Relaxed structures from a DFT study of Ir(CH3C(O)CC(CH3)O)(acac)2 adsorbed on Ir(111) precovered with 15.5 Si per nm²

They can include metastable forms and reference structures, such as a clean host or a free molecule. Learned potentials proposed many of the starting structures, and made any amorphous part.

A slab (C15H20Ir151O6Si25), relaxed in rev-vdW-DF2 with the first 100 atoms held:
217
Lattice="13.643 0 0 -6.8215 11.8152 0 0 0 32.5" pbc="T T F"
Ir 1.364 0.788 6
Ir 4.093 0.788 6
Ir 6.821 0.788 6
Ir 9.55 0.788 6
Ir 12.279 0.788 6
Ir 0 3.151 6
Ir 2.729 3.151 6
Ir 5.457 3.151 6
Ir 8.186 3.151 6
Ir 10.914 3.151 6
Ir -1.364 5.514 6
Ir 1.364 5.514 6
Ir 4.093 5.514 6
Ir 6.822 5.514 6
Ir 9.55 5.514 6
Ir -2.729 7.877 6
Ir 0 7.877 6
Ir 2.729 7.877 6
Ir 5.457 7.877 6
Ir 8.186 7.877 6
Ir -4.093 10.24 6
Ir -1.364 10.24 6
Ir 1.364 10.24 6
Ir 4.093 10.24 6
Ir 6.822 10.24 6
Ir 0 0 8.228
Ir 2.729 0 8.228
Ir 5.457 0 8.228
Ir 8.186 0 8.228
Ir 10.914 0 8.228
Ir -1.364 2.363 8.228
Ir 1.364 2.363 8.228
Ir 4.093 2.363 8.228
Ir 6.822 2.363 8.228
Ir 9.55 2.363 8.228
Ir -2.729 4.726 8.228
Ir 0 4.726 8.228
Ir 2.729 4.726 8.228
Ir 5.457 4.726 8.228
Ir 8.186 4.726 8.228
Ir -4.093 7.089 8.228
Ir -1.364 7.089 8.228
Ir 1.364 7.089 8.228
Ir 4.093 7.089 8.228
Ir 6.821 7.089 8.228
Ir -5.457 9.452 8.228
Ir -2.729 9.452 8.228
Ir 0 9.452 8.228
Ir 2.729 9.452 8.228
Ir 5.457 9.452 8.228
Ir 0 1.575 10.456
Ir 2.729 1.575 10.456
Ir 5.457 1.575 10.456
Ir 8.186 1.575 10.456
Ir 10.914 1.575 10.456
Ir -1.364 3.938 10.456
Ir 1.364 3.938 10.456
Ir 4.093 3.938 10.456
Ir 6.822 3.938 10.456
Ir 9.55 3.938 10.456
Ir -2.729 6.301 10.456
Ir 0 6.301 10.456
Ir 2.729 6.301 10.456
Ir 5.457 6.301 10.456
Ir 8.186 6.301 10.456
Ir -4.093 8.665 10.456
Ir -1.364 8.665 10.456
Ir 1.364 8.665 10.456
Ir 4.093 8.665 10.456
Ir 6.821 8.665 10.456
Ir -5.457 11.027 10.456
Ir -2.729 11.027 10.456
Ir 0 11.027 10.456
Ir 2.729 11.027 10.456
Ir 5.457 11.027 10.456
Ir 1.364 0.788 12.684
Ir 4.093 0.788 12.684
Ir 6.821 0.788 12.684
Ir 9.55 0.788 12.684
Ir 12.279 0.788 12.684
Ir 0 3.151 12.684
Ir 2.729 3.151 12.684
Ir 5.457 3.151 12.684
Ir 8.186 3.151 12.684
Ir 10.914 3.151 12.684
Ir -1.364 5.514 12.684
Ir 1.364 5.514 12.684
Ir 4.093 5.514 12.684
Ir 6.822 5.514 12.684
Ir 9.55 5.514 12.684
Ir -2.729 7.877 12.684
Ir 0 7.877 12.684
Ir 2.729 7.877 12.684
Ir 5.457 7.877 12.684
Ir 8.186 7.877 12.684
Ir -4.093 10.24 12.684
Ir -1.364 10.24 12.684
Ir 1.364 10.24 12.684
Ir 4.093 10.24 12.684
Ir 6.822 10.24 12.684
Ir 2.729 4.719 14.85
Ir 0.008 0.002 14.896
Ir 2.71 0.021 14.871
Ir 8.166 0.017 14.943
Ir 10.9 0.003 14.875
Ir 4.095 2.348 14.937
Ir 1.379 2.351 14.908
Ir 9.534 2.359 14.916
Ir 12.274 2.358 14.904
Ir -2.725 4.74 14.877
Ir 0.001 4.742 14.887
Ir 5.467 4.714 14.946
Ir 8.177 4.708 14.908
Ir -1.347 7.11 14.904
Ir 1.343 7.096 14.879
Ir 4.119 7.083 14.897
Ir 6.808 7.072 14.911
Ir 9.549 7.087 14.884
Ir 5.453 9.443 14.883
Ir 8.183 9.447 14.887
Ir -2.701 9.453 14.884
Ir -0.016 9.46 14.908
Ir 2.737 9.459 14.885
Ir -1.341 11.796 14.911
Ir 6.819 2.324 14.962
Ir 1.371 8.688 17.009
Ir -2.812 10.992 17.003
Ir 2.765 11.002 17.044
Ir -1.369 3.979 17.105
Ir 1.342 4 17.1
Ir 2.72 6.336 17.056
Ir -2.677 6.371 17.096
Ir -4.049 8.67 17.091
Ir 5.441 11.029 17.132
Ir 10.888 1.578 17.195
Ir 4.057 3.963 17.182
Ir 9.582 4.008 17.17
Ir 8.174 6.282 17.23
Ir 6.811 8.661 17.164
Ir -5.475 11.023 17.232
Ir 5.47 1.394 17.295
Ir -0.016 1.573 17.26
Ir 2.707 1.552 17.345
Ir 6.837 3.835 17.317
Ir 4.057 8.663 17.316
Ir 5.431 6.316 17.352
Ir -0.001 6.434 17.362
Ir 8.17 1.381 17.646
Ir -1.352 8.806 17.753
Si -1.413 11.111 18.837
Ir 0.844 10.522 18.912
Si 1.024 2.74 19.041
Si 2.609 4.953 19.008
Si -3.957 7.17 19.038
Si 4.048 2.407 19.062
Si -1.425 2.482 19.137
Si 9.734 2.658 19.137
Si 5.383 4.483 19.121
Si -0.23 4.877 19.118
Si -2.663 4.976 19.103
Si 7.058 7.235 19.118
Si -5.37 9.383 19.059
Si 5.598 9.592 19.143
Si -3.977 11.605 19.143
Si 0.023 0.011 19.153
Si 11.177 0.181 19.232
Si 6.516 2.257 19.215
Si 8.263 4.759 19.175
Si 2.988 7.421 19.213
Si 0.517 8.046 19.265
Si 3.142 9.838 19.326
Si 8.82 0.553 19.836
Si -2.376 8.67 19.929
Si 5.081 6.546 20.163
C 1.499 0.484 20.411
C 1.818 2.007 20.614
O 3.252 2.273 20.553
Ir -2.472 10.774 20.942
O -1.577 7.595 20.983
Si -0.076 10.579 20.995
C 6.86 2.081 21.147
C -0.179 7.749 21.176
H 7.287 3.087 21.312
H 0.146 5.602 21.357
C 7.976 1.056 21.533
C -5.369 11.531 21.677
C 1.339 2.629 21.917
H 1.628 3.69 21.933
C 0.364 6.528 21.906
C 5.638 1.967 22.038
H 0.245 2.567 22.01
H 1.455 6.604 22.036
C 0.093 9.014 22.05
H 6.472 10.524 22.108
O -4.367 10.925 22.116
O 0.594 11.68 22.075
O 4.925 0.966 22.152
H 9.423 2.54 22.186
H 5.143 4.036 22.201
H 13.151 0.463 22.305
H 1.123 8.943 22.44
C 7 11.426 22.469
C 8.94 1.627 22.565
H 9.724 0.888 22.793
H 1.811 2.13 22.78
C 5.326 3.178 22.873
H -0.115 6.435 22.895
O -1.974 9.803 22.94
C -0.887 9.223 23.152
H 8.409 1.863 23.503
H 4.444 2.999 23.498
H 6.196 3.446 23.494
H -6.419 11.289 23.534
H -0.278 7.759 24.602
C -0.56 8.821 24.557
H 0.324 9.394 24.882
H -1.401 9.026 25.228

A slab (C15H20Ir151O6Si25), relaxed in rev-vdW-DF2 with the first 100 atoms held:
217
Lattice="13.643 0 0 -6.8215 11.8152 0 0 0 32.5" pbc="T T F"
Ir 1.364 0.788 6
Ir 4.093 0.788 6
Ir 6.821 0.788 6
Ir 9.55 0.788 6
Ir 12.279 0.788 6
Ir 0 3.151 6
Ir 2.729 3.151 6
Ir 5.457 3.151 6
Ir 8.186 3.151 6
Ir 10.914 3.151 6
Ir -1.364 5.514 6
Ir 1.364 5.514 6
Ir 4.093 5.514 6
Ir 6.822 5.514 6
Ir 9.55 5.514 6
Ir -2.729 7.877 6
Ir 0 7.877 6
Ir 2.729 7.877 6
Ir 5.457 7.877 6
Ir 8.186 7.877 6
Ir -4.093 10.24 6
Ir -1.364 10.24 6
Ir 1.364 10.24 6
Ir 4.093 10.24 6
Ir 6.822 10.24 6
Ir 0 0 8.228
Ir 2.729 0 8.228
Ir 5.457 0 8.228
Ir 8.186 0 8.228
Ir 10.914 0 8.228
Ir -1.364 2.363 8.228
Ir 1.364 2.363 8.228
Ir 4.093 2.363 8.228
Ir 6.822 2.363 8.228
Ir 9.55 2.363 8.228
Ir -2.729 4.726 8.228
Ir 0 4.726 8.228
Ir 2.729 4.726 8.228
Ir 5.457 4.726 8.228
Ir 8.186 4.726 8.228
Ir -4.093 7.089 8.228
Ir -1.364 7.089 8.228
Ir 1.364 7.089 8.228
Ir 4.093 7.089 8.228
Ir 6.821 7.089 8.228
Ir -5.457 9.452 8.228
Ir -2.729 9.452 8.228
Ir 0 9.452 8.228
Ir 2.729 9.452 8.228
Ir 5.457 9.452 8.228
Ir 0 1.575 10.456
Ir 2.729 1.575 10.456
Ir 5.457 1.575 10.456
Ir 8.186 1.575 10.456
Ir 10.914 1.575 10.456
Ir -1.364 3.938 10.456
Ir 1.364 3.938 10.456
Ir 4.093 3.938 10.456
Ir 6.822 3.938 10.456
Ir 9.55 3.938 10.456
Ir -2.729 6.301 10.456
Ir 0 6.301 10.456
Ir 2.729 6.301 10.456
Ir 5.457 6.301 10.456
Ir 8.186 6.301 10.456
Ir -4.093 8.665 10.456
Ir -1.364 8.665 10.456
Ir 1.364 8.665 10.456
Ir 4.093 8.665 10.456
Ir 6.821 8.665 10.456
Ir -5.457 11.027 10.456
Ir -2.729 11.027 10.456
Ir 0 11.027 10.456
Ir 2.729 11.027 10.456
Ir 5.457 11.027 10.456
Ir 1.364 0.788 12.684
Ir 4.093 0.788 12.684
Ir 6.821 0.788 12.684
Ir 9.55 0.788 12.684
Ir 12.279 0.788 12.684
Ir 0 3.151 12.684
Ir 2.729 3.151 12.684
Ir 5.457 3.151 12.684
Ir 8.186 3.151 12.684
Ir 10.914 3.151 12.684
Ir -1.364 5.514 12.684
Ir 1.364 5.514 12.684
Ir 4.093 5.514 12.684
Ir 6.822 5.514 12.684
Ir 9.55 5.514 12.684
Ir -2.729 7.877 12.684
Ir 0 7.877 12.684
Ir 2.729 7.877 12.684
Ir 5.457 7.877 12.684
Ir 8.186 7.877 12.684
Ir -4.093 10.24 12.684
Ir -1.364 10.24 12.684
Ir 1.364 10.24 12.684
Ir 4.093 10.24 12.684
Ir 6.822 10.24 12.684
Ir 2.709 0.005 14.914
Ir 5.472 0.007 14.897
Ir 8.17 0.006 14.918
Ir 10.912 0.015 14.87
Ir 1.371 2.35 14.912
Ir 6.82 2.345 14.919
Ir -1.353 2.362 14.898
Ir 4.09 2.355 14.929
Ir 9.535 2.365 14.904
Ir -2.729 4.735 14.91
Ir -0.01 4.728 14.885
Ir 2.725 4.719 14.882
Ir 5.45 4.724 14.887
Ir 8.186 4.721 14.87
Ir -4.088 7.097 14.918
Ir -1.383 7.093 14.902
Ir 1.362 7.086 14.878
Ir 4.091 7.086 14.879
Ir 6.815 7.1 14.889
Ir 2.717 9.449 14.865
Ir -5.458 9.459 14.935
Ir -2.737 9.454 14.884
Ir -0.01 9.463 14.914
Ir 5.458 9.457 14.885
Ir -6.804 11.81 14.918
Ir 10.91 1.611 17.12
Ir 6.832 3.948 17.127
Ir 1.366 3.953 17.137
Ir 8.157 6.294 17.119
Ir 1.371 8.648 17.147
Ir 2.754 11.007 17.08
Ir -2.719 11.054 17.05
Ir 0.015 1.581 17.239
Ir -1.363 3.937 17.219
Ir 4.099 3.936 17.182
Ir 9.55 3.953 17.198
Ir 0.011 6.29 17.167
Ir 2.743 6.285 17.171
Ir 5.467 6.288 17.197
Ir 4.054 8.639 17.166
Ir -1.329 8.655 17.194
Ir 6.78 8.664 17.226
Ir 5.41 11.012 17.163
Ir 5.452 1.582 17.322
Ir -2.735 6.314 17.322
Ir -4.121 8.627 17.322
Ir 2.727 1.56 17.418
Ir 8.202 1.569 17.413
Ir 0.026 11.025 17.428
Ir -5.438 11.02 17.467
Si -2.663 9.555 18.899
Si 13.348 0.018 19.041
Si 10.943 0.225 19.118
Si 1.439 6.981 19.146
Si 5.204 9.346 19.118
Si 8.09 9.27 19.137
Si 1.71 11.623 19.081
Si 5.541 0.091 19.191
Si -1.331 2.393 19.171
Si 4.099 2.545 19.197
Si 6.833 2.504 19.186
Si 9.597 2.486 19.204
Si 1.325 2.623 19.173
Si -2.698 4.714 19.186
Si 5.573 4.724 19.158
Si 8.203 4.713 19.163
Si -0.015 4.754 19.164
Si 2.746 4.758 19.152
Si 9.392 6.905 19.182
Si -1.181 7.034 19.154
Si 4.15 6.956 19.181
Si 6.829 7.027 19.19
Si 2.682 9.197 19.199
Si 0.111 9.295 19.185
Si 2.719 0.056 19.299
O 1.651 0.545 20.597
C 6.392 1.331 20.724
O -3.545 7.511 20.695
Ir -2.599 10.844 20.702
C -6.328 11.538 20.784
O 1.515 11.787 20.78
C 7.652 10.016 20.93
H 6.676 9.531 21.109
C 7.362 0.602 21.422
C 5.208 1.72 21.579
H -0.552 1.304 21.82
H 5.675 3.836 21.756
H 9.689 4.901 21.829
C -3.314 6.956 21.892
C 13.358 0.249 21.979
O 4.453 0.791 22.014
O -1.311 9.485 22.005
H 8.379 6.061 22.066
C -5.148 9.703 22.117
H 5.607 11.49 22.118
C 5.165 3.037 22.309
C 9.423 5.843 22.336
H 0.744 7.64 22.269
O -3.987 10.104 22.284
H 4.123 3.324 22.505
C -1.229 8.353 22.536
C -2.267 7.35 22.683
H 7.333 8.027 22.789
H 0.332 0.184 22.891
C 7.386 0.341 22.89
C 0.12 7.989 23.113
H -0.022 11.241 23.09
H 8.421 0.164 23.211
C 7.843 8.906 23.213
H 5.668 2.913 23.285
H 9.5 5.693 23.421
H 6.945 1.158 23.472
H 0.61 8.873 23.54
H -2.123 6.714 23.56
H 7.058 9.522 23.684
H 0.068 7.181 23.853
H 8.579 8.606 23.967

A slab (C15H20Ir151O6Si25), relaxed in rev-vdW-DF2 with the first 100 atoms held:
217
Lattice="13.643 0 0 -6.8215 11.8152 0 0 0 32.5" pbc="T T F"
Ir 1.364 0.788 6
Ir 4.093 0.788 6
Ir 6.821 0.788 6
Ir 9.55 0.788 6
Ir 12.279 0.788 6
Ir 0 3.151 6
Ir 2.729 3.151 6
Ir 5.457 3.151 6
Ir 8.186 3.151 6
Ir 10.914 3.151 6
Ir -1.364 5.514 6
Ir 1.364 5.514 6
Ir 4.093 5.514 6
Ir 6.822 5.514 6
Ir 9.55 5.514 6
Ir -2.729 7.877 6
Ir 0 7.877 6
Ir 2.729 7.877 6
Ir 5.457 7.877 6
Ir 8.186 7.877 6
Ir -4.093 10.24 6
Ir -1.364 10.24 6
Ir 1.364 10.24 6
Ir 4.093 10.24 6
Ir 6.822 10.24 6
Ir 0 0 8.228
Ir 2.729 0 8.228
Ir 5.457 0 8.228
Ir 8.186 0 8.228
Ir 10.914 0 8.228
Ir -1.364 2.363 8.228
Ir 1.364 2.363 8.228
Ir 4.093 2.363 8.228
Ir 6.822 2.363 8.228
Ir 9.55 2.363 8.228
Ir -2.729 4.726 8.228
Ir 0 4.726 8.228
Ir 2.729 4.726 8.228
Ir 5.457 4.726 8.228
Ir 8.186 4.726 8.228
Ir -4.093 7.089 8.228
Ir -1.364 7.089 8.228
Ir 1.364 7.089 8.228
Ir 4.093 7.089 8.228
Ir 6.821 7.089 8.228
Ir -5.457 9.452 8.228
Ir -2.729 9.452 8.228
Ir 0 9.452 8.228
Ir 2.729 9.452 8.228
Ir 5.457 9.452 8.228
Ir 0 1.575 10.456
Ir 2.729 1.575 10.456
Ir 5.457 1.575 10.456
Ir 8.186 1.575 10.456
Ir 10.914 1.575 10.456
Ir -1.364 3.938 10.456
Ir 1.364 3.938 10.456
Ir 4.093 3.938 10.456
Ir 6.822 3.938 10.456
Ir 9.55 3.938 10.456
Ir -2.729 6.301 10.456
Ir 0 6.301 10.456
Ir 2.729 6.301 10.456
Ir 5.457 6.301 10.456
Ir 8.186 6.301 10.456
Ir -4.093 8.665 10.456
Ir -1.364 8.665 10.456
Ir 1.364 8.665 10.456
Ir 4.093 8.665 10.456
Ir 6.821 8.665 10.456
Ir -5.457 11.027 10.456
Ir -2.729 11.027 10.456
Ir 0 11.027 10.456
Ir 2.729 11.027 10.456
Ir 5.457 11.027 10.456
Ir 1.364 0.788 12.684
Ir 4.093 0.788 12.684
Ir 6.821 0.788 12.684
Ir 9.55 0.788 12.684
Ir 12.279 0.788 12.684
Ir 0 3.151 12.684
Ir 2.729 3.151 12.684
Ir 5.457 3.151 12.684
Ir 8.186 3.151 12.684
Ir 10.914 3.151 12.684
Ir -1.364 5.514 12.684
Ir 1.364 5.514 12.684
Ir 4.093 5.514 12.684
Ir 6.822 5.514 12.684
Ir 9.55 5.514 12.684
Ir -2.729 7.877 12.684
Ir 0 7.877 12.684
Ir 2.729 7.877 12.684
Ir 5.457 7.877 12.684
Ir 8.186 7.877 12.684
Ir -4.093 10.24 12.684
Ir -1.364 10.24 12.684
Ir 1.364 10.24 12.684
Ir 4.093 10.24 12.684
Ir 6.822 10.24 12.684
Ir 2.732 0.004 14.873
Ir 5.458 0.01 14.922
Ir 8.18 0.003 14.872
Ir 10.908 0.007 14.906
Ir 1.364 2.38 14.874
Ir 4.112 2.358 14.915
Ir 6.797 2.374 14.907
Ir 9.562 2.371 14.886
Ir 12.263 2.36 14.91
Ir -0.013 4.731 14.896
Ir 2.74 4.729 14.904
Ir 5.461 4.716 14.92
Ir 8.179 4.721 14.934
Ir 10.907 4.712 14.913
Ir -1.366 7.083 14.878
Ir 1.367 7.099 14.917
Ir 4.083 7.093 14.892
Ir 6.823 7.084 14.895
Ir 9.543 7.088 14.892
Ir 8.182 9.441 14.875
Ir -2.736 9.459 14.886
Ir 0.009 9.452 14.912
Ir 2.711 9.453 14.911
Ir 5.451 9.454 14.896
Ir 6.807 11.812 14.87
Ir 8.181 1.617 17.027
Ir 0.051 1.537 17.107
Ir 2.704 1.56 17.137
Ir 1.365 3.977 17.127
Ir 5.451 6.324 17.146
Ir -1.392 8.657 17.109
Ir -5.467 10.987 17.116
Ir -2.729 6.309 17.167
Ir -0.003 6.323 17.203
Ir 2.721 6.322 17.243
Ir 8.191 6.302 17.21
Ir -4.084 8.643 17.209
Ir 4.098 8.675 17.186
Ir 6.828 8.655 17.193
Ir -2.744 11.022 17.221
Ir -0.049 10.988 17.241
Ir 2.744 11.03 17.186
Ir 5.479 11.031 17.228
Ir 10.922 1.579 17.348
Ir 4.102 3.948 17.254
Ir 9.536 3.943 17.321
Ir -1.367 3.959 17.271
Ir 6.814 3.929 17.449
Ir 1.347 8.703 17.401
Ir 5.48 1.571 17.49
Si 8.159 0.1 18.846
Si -0.998 2.376 18.975
Si 3.785 2.366 19.046
Si 9.542 2.371 19.14
Si 1.39 2.553 19.111
Si -4.254 11.68 19.058
Si 4.134 11.739 19.098
Si -2.66 4.694 19.226
Si 0.046 4.801 19.166
Si 2.742 4.764 19.175
Si 8.23 4.908 19.229
Si 5.399 4.992 19.19
Si -1.396 6.97 19.173
Si -3.968 7.071 19.2
Si 1.368 7.065 19.216
Si 4.078 7.146 19.177
Si 6.814 7.119 19.167
Si -0.231 9.222 19.213
Si 8.229 9.27 19.198
Si -2.733 9.413 19.179
Si 2.944 9.449 19.2
Si 5.527 9.414 19.184
Si -6.678 11.58 19.164
Si -1.404 11.638 19.16
Si 6.784 2.434 19.352
C 10.706 3.156 20.482
O 11.336 0.657 20.581
C 11.816 2.056 20.64
O 5.71 2.917 20.636
Ir 8.243 1.277 20.694
C 4.55 2.087 20.799
O 0.436 9.754 20.765
C 4.885 0.567 20.949
H 3.909 0.074 21.093
C 9.988 3.487 21.743
H 3.485 3.664 21.822
H -0.041 7.122 21.819
H -0.181 1.394 21.858
C -0.984 2.146 21.897
C 3.75 2.609 21.981
H -0.527 3.142 21.986
H 10.165 5.583 22.006
H -1.383 8.26 21.983
C 0.563 9.182 21.963
H 2.82 2.033 22.102
O 2.452 11.676 22.063
C 5.684 0.271 22.171
O 9.031 2.789 22.152
C -0.357 8.051 22.323
O 6.803 0.748 22.4
C 10.419 4.664 22.566
H -2.133 4.674 22.701
H 12.038 1.943 22.785
H -2.252 10.342 22.751
C 2.488 10.659 22.786
H 4.35 2.54 22.904
C 1.515 9.597 22.861
H 4.553 10.245 23.044
C -1.803 11.234 23.217
H -0.353 7.884 23.408
H 9.902 4.671 23.532
C 3.701 10.535 23.683
H -2.637 11.802 23.663
H 1.579 8.988 23.764
H -1.091 10.95 23.999
H 3.94 11.513 24.122
H 3.582 9.78 24.469

A slab (C15H20Ir151O6Si25), relaxed in rev-vdW-DF2 with the first 100 atoms held:
217
Lattice="13.643 0 0 -6.8215 11.8152 0 0 0 32.5" pbc="T T F"
Ir 1.364 0.788 6
Ir 4.093 0.788 6
Ir 6.821 0.788 6
Ir 9.55 0.788 6
Ir 12.279 0.788 6
Ir 0 3.151 6
Ir 2.729 3.151 6
Ir 5.457 3.151 6
Ir 8.186 3.151 6
Ir 10.914 3.151 6
Ir -1.364 5.514 6
Ir 1.364 5.514 6
Ir 4.093 5.514 6
Ir 6.822 5.514 6
Ir 9.55 5.514 6
Ir -2.729 7.877 6
Ir 0 7.877 6
Ir 2.729 7.877 6
Ir 5.457 7.877 6
Ir 8.186 7.877 6
Ir -4.093 10.24 6
Ir -1.364 10.24 6
Ir 1.364 10.24 6
Ir 4.093 10.24 6
Ir 6.822 10.24 6
Ir 0 0 8.228
Ir 2.729 0 8.228
Ir 5.457 0 8.228
Ir 8.186 0 8.228
Ir 10.914 0 8.228
Ir -1.364 2.363 8.228
Ir 1.364 2.363 8.228
Ir 4.093 2.363 8.228
Ir 6.822 2.363 8.228
Ir 9.55 2.363 8.228
Ir -2.729 4.726 8.228
Ir 0 4.726 8.228
Ir 2.729 4.726 8.228
Ir 5.457 4.726 8.228
Ir 8.186 4.726 8.228
Ir -4.093 7.089 8.228
Ir -1.364 7.089 8.228
Ir 1.364 7.089 8.228
Ir 4.093 7.089 8.228
Ir 6.821 7.089 8.228
Ir -5.457 9.452 8.228
Ir -2.729 9.452 8.228
Ir 0 9.452 8.228
Ir 2.729 9.452 8.228
Ir 5.457 9.452 8.228
Ir 0 1.575 10.456
Ir 2.729 1.575 10.456
Ir 5.457 1.575 10.456
Ir 8.186 1.575 10.456
Ir 10.914 1.575 10.456
Ir -1.364 3.938 10.456
Ir 1.364 3.938 10.456
Ir 4.093 3.938 10.456
Ir 6.822 3.938 10.456
Ir 9.55 3.938 10.456
Ir -2.729 6.301 10.456
Ir 0 6.301 10.456
Ir 2.729 6.301 10.456
Ir 5.457 6.301 10.456
Ir 8.186 6.301 10.456
Ir -4.093 8.665 10.456
Ir -1.364 8.665 10.456
Ir 1.364 8.665 10.456
Ir 4.093 8.665 10.456
Ir 6.821 8.665 10.456
Ir -5.457 11.027 10.456
Ir -2.729 11.027 10.456
Ir 0 11.027 10.456
Ir 2.729 11.027 10.456
Ir 5.457 11.027 10.456
Ir 1.364 0.788 12.684
Ir 4.093 0.788 12.684
Ir 6.821 0.788 12.684
Ir 9.55 0.788 12.684
Ir 12.279 0.788 12.684
Ir 0 3.151 12.684
Ir 2.729 3.151 12.684
Ir 5.457 3.151 12.684
Ir 8.186 3.151 12.684
Ir 10.914 3.151 12.684
Ir -1.364 5.514 12.684
Ir 1.364 5.514 12.684
Ir 4.093 5.514 12.684
Ir 6.822 5.514 12.684
Ir 9.55 5.514 12.684
Ir -2.729 7.877 12.684
Ir 0 7.877 12.684
Ir 2.729 7.877 12.684
Ir 5.457 7.877 12.684
Ir 8.186 7.877 12.684
Ir -4.093 10.24 12.684
Ir -1.364 10.24 12.684
Ir 1.364 10.24 12.684
Ir 4.093 10.24 12.684
Ir 6.822 10.24 12.684
Ir 0.001 0.02 14.91
Ir 2.709 0.018 14.89
Ir 8.176 0.008 14.891
Ir 10.912 0.008 14.872
Ir 6.819 2.349 14.87
Ir -1.363 2.362 14.909
Ir 1.362 2.37 14.909
Ir 4.092 2.372 14.917
Ir 9.549 2.367 14.921
Ir -2.723 4.726 14.906
Ir 0.014 4.732 14.895
Ir 2.745 4.745 14.914
Ir 5.445 4.736 14.901
Ir 8.195 4.732 14.869
Ir -4.085 7.097 14.875
Ir -1.364 7.095 14.906
Ir 1.375 7.082 14.921
Ir 4.078 7.075 14.925
Ir 6.817 7.085 14.891
Ir -2.723 9.447 14.902
Ir -0.004 9.443 14.91
Ir 2.721 9.441 14.89
Ir 5.451 9.443 14.872
Ir -5.455 9.462 14.894
Ir -1.359 11.809 14.879
Ir 6.868 3.92 17.035
Ir 1.415 3.975 17.134
Ir -2.746 6.288 17.145
Ir 6.821 8.683 17.098
Ir 5.372 11.003 17.098
Ir -2.739 11.052 17.09
Ir 2.698 1.592 17.241
Ir 5.441 1.569 17.212
Ir 10.87 1.557 17.244
Ir -1.36 3.949 17.197
Ir 0.032 6.341 17.178
Ir 8.209 6.286 17.166
Ir 1.366 8.624 17.15
Ir 4.085 8.642 17.196
Ir -4.105 8.696 17.224
Ir -0.031 11.026 17.21
Ir 2.686 11.035 17.151
Ir 8.151 1.585 17.261
Ir 9.565 3.936 17.31
Ir 4.127 3.961 17.281
Ir 5.466 6.28 17.294
Ir -1.39 8.646 17.341
Ir -5.476 11.046 17.261
Ir -0.041 1.609 17.367
Ir 2.662 6.335 18.003
Si 0.065 4.829 19.001
Si 6.989 7.192 19.041
Si 0.075 9.423 19.048
Si 6.605 11.569 18.964
Si 12.08 2.381 19.139
Si 1.351 2.503 19.113
Si 5.886 4.603 19.074
Si -1.457 6.814 19.063
Si 9.512 7.085 19.113
Si 5.555 9.397 19.113
Si 2.659 9.465 19.05
Si -2.821 9.723 19.116
Si 8.061 0.014 19.204
Si 2.617 0.054 19.183
Si 4.116 2.15 19.159
Si 6.748 2.257 19.239
Si 9.442 2.385 19.243
Si 4.524 7.278 19.244
Si -5.422 9.451 19.197
Si 3.784 11.747 19.195
Si -1.423 11.776 19.185
Si -2.615 4.572 19.291
Si 8.355 4.814 19.273
Si 3.159 4.372 19.414
Si 1.862 6.494 20.233
C 1.432 1.065 20.425
O 4.605 4.91 20.47
C -0.071 0.653 20.632
O -0.961 1.813 20.629
C -1.329 7.605 20.843
C -0.106 8.522 20.834
Ir 1.327 4.258 20.852
H -2.222 8.251 20.899
C 4.597 6.316 20.962
O 1.067 7.769 20.953
H 6.713 6.17 21.498
C 3.261 6.721 21.567
C 2.038 1.419 21.718
H 3.366 7.808 21.739
H -3.59 6.472 21.872
C 5.752 6.475 21.934
H -1.02 10.151 21.943
H 5.38 11.363 21.861
C 6.435 11.677 21.889
C -1.436 6.596 21.968
C -0.124 9.516 21.992
H 0.765 10.163 21.955
H 7.065 10.778 21.955
H 3.881 0.467 22.118
O 1.854 2.561 22.198
H 5.837 7.53 22.238
O -0.511 5.884 22.35
H -4.331 11.218 22.368
C 2.847 0.433 22.507
C -2.791 6.523 22.632
H -0.238 0.487 22.784
O 2.184 5.009 22.819
H 5.574 5.855 22.829
C 2.807 6.084 22.832
H -0.121 8.964 22.948
H -2.958 7.451 23.207
H -2.84 5.657 23.302
H 2.862 0.713 23.568
C 2.999 6.798 24.135
H 2.355 7.694 24.114
H 4.032 7.155 24.25
H 2.705 6.162 24.977
